Relaxed surfaces of Tb3Cu20Sb11 (F-43m)

Miller indices refer to the conventional cell with roughly a = 16.9 Å. A slab's termination, or an adsorbate's site, needn't be the most stable one. Unless it was free, the lattice is the bulk crystal's, which may come from another functional.

A (100) slab with H2O added as an adsorbate (Cu40H2OSb22Tb6), relaxed in r2SCAN with the first 40 atoms held:
71
Lattice="11.9156 0 0 0 11.9156 0 0 0 22.931" pbc="T T F"
Sb 0 2.531 6.323
Sb 0 9.385 6.323
Sb 2.497 0 6.354
Sb 9.418 0 6.354
Cu 4.494 1.427 7.315
Cu 7.421 1.427 7.315
Sb 4.014 4.017 7.263
Sb 7.902 4.017 7.263
Cu 1.428 4.529 7.286
Cu 10.488 4.529 7.286
Cu 1.428 7.387 7.286
Cu 10.488 7.387 7.286
Sb 4.014 7.899 7.263
Sb 7.902 7.899 7.263
Cu 4.494 10.489 7.315
Cu 7.421 10.489 7.315
Cu 2.13 2.156 7.833
Cu 9.785 2.156 7.833
Cu 2.13 9.76 7.833
Cu 9.785 9.76 7.833
Tb 0 0 8.771
Cu 5.958 2.735 8.821
Cu 5.958 9.18 8.821
Sb 5.958 0 8.912
Sb 0 5.958 8.912
Cu 2.708 5.958 8.856
Cu 9.208 5.958 8.856
Cu 3.223 0 9.004
Cu 8.693 0 9.004
Cu 0 3.25 8.968
Cu 0 8.666 8.968
Tb 5.958 5.958 9.053
Cu 3.682 3.704 9.922
Cu 8.233 3.704 9.922
Cu 3.682 8.212 9.922
Cu 8.233 8.212 9.922
Sb 1.872 1.892 10.463
Sb 10.043 1.892 10.463
Sb 1.872 10.024 10.463
Sb 10.043 10.024 10.463
Cu 4.46 1.298 10.845
Cu 7.441 1.29 10.829
Cu 7.439 10.624 10.84
Cu 1.265 4.474 10.852
Cu 10.66 4.489 10.874
Cu 1.248 7.429 10.86
Cu 10.65 7.424 10.859
Cu 4.47 10.637 10.868
Sb 5.955 3.45 11.526
Sb 8.492 5.957 11.526
Sb 5.955 8.444 11.511
Sb 3.382 5.957 11.552
Cu 0.01 2.189 12.207
Cu 0 9.739 12.196
Cu 1.35 0.005 12.302
Cu 10.568 0.004 12.299
Cu 5.963 1.194 12.814
Cu 5.981 10.652 12.848
Cu 1.171 5.942 12.892
Cu 10.642 5.975 12.922
Tb 2.956 3.028 13.013
Tb 8.951 2.999 12.954
Tb 2.919 8.883 12.96
Tb 8.973 8.905 12.958
Sb 3.747 11.871 13.51
Sb 8.184 11.905 13.536
Sb 11.833 3.919 14.021
Sb 11.897 8.008 14.01
O 3.186 3.139 15.408
H 3.419 2.279 15.783
H 2.315 3.385 15.76

A (100) slab with H2O added as an adsorbate (Cu40H2OSb22Tb6), relaxed in r2SCAN with the first 40 atoms held:
71
Lattice="11.9156 0 0 0 11.9156 0 0 0 22.931" pbc="T T F"
Sb 0 2.531 6.323
Sb 0 9.385 6.323
Sb 2.497 0 6.354
Sb 9.418 0 6.354
Cu 4.494 1.427 7.315
Cu 7.421 1.427 7.315
Sb 4.014 4.017 7.263
Sb 7.902 4.017 7.263
Cu 1.428 4.529 7.286
Cu 10.488 4.529 7.286
Cu 1.428 7.387 7.286
Cu 10.488 7.387 7.286
Sb 4.014 7.899 7.263
Sb 7.902 7.899 7.263
Cu 4.494 10.489 7.315
Cu 7.421 10.489 7.315
Cu 2.13 2.156 7.833
Cu 9.785 2.156 7.833
Cu 2.13 9.76 7.833
Cu 9.785 9.76 7.833
Tb 0 0 8.771
Cu 5.958 2.735 8.821
Cu 5.958 9.18 8.821
Sb 5.958 0 8.912
Sb 0 5.958 8.912
Cu 2.708 5.958 8.856
Cu 9.208 5.958 8.856
Cu 3.223 0 9.004
Cu 8.693 0 9.004
Cu 0 3.25 8.968
Cu 0 8.666 8.968
Tb 5.958 5.958 9.053
Cu 3.682 3.704 9.922
Cu 8.233 3.704 9.922
Cu 3.682 8.212 9.922
Cu 8.233 8.212 9.922
Sb 1.872 1.892 10.463
Sb 10.043 1.892 10.463
Sb 1.872 10.024 10.463
Sb 10.043 10.024 10.463
Cu 7.435 1.283 10.844
Cu 10.634 4.504 10.848
Cu 1.253 7.44 10.85
Cu 7.44 10.605 10.78
Cu 4.479 1.274 10.875
Cu 1.235 4.474 10.873
Cu 10.653 7.422 10.879
Cu 4.441 10.622 10.893
Sb 5.955 3.473 11.511
Sb 8.479 5.966 11.534
Sb 5.967 8.47 11.52
Sb 3.375 5.958 11.554
Cu 11.913 2.174 12.195
Cu 11.91 9.752 12.2
Cu 10.533 0.004 12.301
Cu 1.342 11.913 12.298
Cu 6.023 10.753 12.788
Cu 5.996 1.282 12.867
Cu 10.635 5.942 12.922
Cu 1.161 5.974 12.887
Tb 2.916 3.021 12.964
Tb 8.971 3.015 12.958
Tb 2.867 8.869 13.042
Tb 8.954 8.94 12.954
Sb 3.756 0.028 13.486
Sb 8.197 0.027 13.602
Sb 11.897 3.909 14.004
Sb 11.839 8.01 14.007
H 5.139 8.042 14.596
O 4.352 8.504 14.925
H 4.67 9.395 15.149

A (100) slab with NH3 added as an adsorbate (Cu40H3NSb22Tb6), relaxed in r2SCAN with the first 40 atoms held:
72
Lattice="11.9156 0 0 0 11.9156 0 0 0 22.931" pbc="T T F"
Sb 0 2.531 6.323
Sb 0 9.385 6.323
Sb 2.497 0 6.354
Sb 9.418 0 6.354
Cu 4.494 1.427 7.315
Cu 7.421 1.427 7.315
Sb 4.014 4.017 7.263
Sb 7.902 4.017 7.263
Cu 1.428 4.529 7.286
Cu 10.488 4.529 7.286
Cu 1.428 7.387 7.286
Cu 10.488 7.387 7.286
Sb 4.014 7.899 7.263
Sb 7.902 7.899 7.263
Cu 4.494 10.489 7.315
Cu 7.421 10.489 7.315
Cu 2.13 2.156 7.833
Cu 9.785 2.156 7.833
Cu 2.13 9.76 7.833
Cu 9.785 9.76 7.833
Tb 0 0 8.771
Cu 5.958 2.735 8.821
Cu 5.958 9.18 8.821
Sb 5.958 0 8.912
Sb 0 5.958 8.912
Cu 2.708 5.958 8.856
Cu 9.208 5.958 8.856
Cu 3.223 0 9.004
Cu 8.693 0 9.004
Cu 0 3.25 8.968
Cu 0 8.666 8.968
Tb 5.958 5.958 9.053
Cu 3.682 3.704 9.922
Cu 8.233 3.704 9.922
Cu 3.682 8.212 9.922
Cu 8.233 8.212 9.922
Sb 1.872 1.892 10.463
Sb 10.043 1.892 10.463
Sb 1.872 10.024 10.463
Sb 10.043 10.024 10.463
Cu 4.475 1.286 10.845
Cu 4.474 10.618 10.817
Cu 7.442 1.274 10.869
Cu 1.265 4.491 10.859
Cu 10.663 4.486 10.855
Cu 1.253 7.426 10.876
Cu 10.653 7.442 10.868
Cu 7.46 10.617 10.862
Sb 5.96 3.465 11.517
Sb 3.416 5.959 11.536
Sb 8.526 5.952 11.548
Sb 5.949 8.462 11.525
Cu 0.001 2.175 12.198
Cu 11.909 9.73 12.197
Cu 1.359 11.912 12.3
Cu 10.564 11.909 12.297
Cu 5.931 10.719 12.812
Cu 5.933 1.256 12.854
Cu 1.255 5.943 12.922
Cu 10.728 5.955 12.896
Tb 2.936 3.006 12.961
Tb 8.993 3.015 12.957
Tb 2.945 8.921 12.955
Tb 8.975 8.885 13.032
Sb 8.166 0.022 13.506
Sb 3.725 0.008 13.563
Sb 0.01 3.901 14.018
Sb 0.044 8.001 14.012
H 7.263 7.339 14.96
N 7.929 8.08 15.156
H 7.421 8.826 15.623
H 8.612 7.711 15.81
